Relaxed surfaces of Ta4Se9Ga (P3m1)

Miller indices refer to the conventional cell with roughly a = 6.9 Å, c = 9.8 Å. A slab's termination, or an adsorbate's site, needn't be the most stable one. Unless it was free, the lattice is the bulk crystal's, which may come from another functional.

A (0001) slab (2 Ga, 18 Se and 8 Ta atoms), relaxed in r2SCAN+rVV10 with the first 10 atoms held:
28
Lattice="6.9126 0 0 -3.4563 5.9864 0 0 0 32.2081" pbc="T T F"
Ga 0 0 12.599
Se 0 0 14.768
Se 0 3.991 17.441
Se 1.729 0.998 17.606
Se 5.183 0.998 17.606
Se 3.456 3.99 17.606
Ta 3.456 1.995 19.233
Ta 0 2.114 19.19
Ta -1.626 4.93 19.19
Ta 1.626 4.93 19.19
Se 0 3.991 7.477
Se 1.73 0.999 7.617
Se 5.183 0.999 7.617
Se 3.456 3.989 7.617
Ta 0 2.107 9.212
Ta -1.631 4.933 9.212
Ta 1.631 4.933 9.212
Ta 3.456 1.995 9.256
Se 1.679 0.97 10.874
Se 5.233 0.97 10.874
Se 3.456 4.047 10.874
Se 0 3.991 10.962
Se 1.674 0.966 20.855
Se 5.239 0.966 20.855
Se 0 3.991 20.947
Se 3.456 4.054 20.855
Ga 0 0 22.616
Se 0 0 24.773
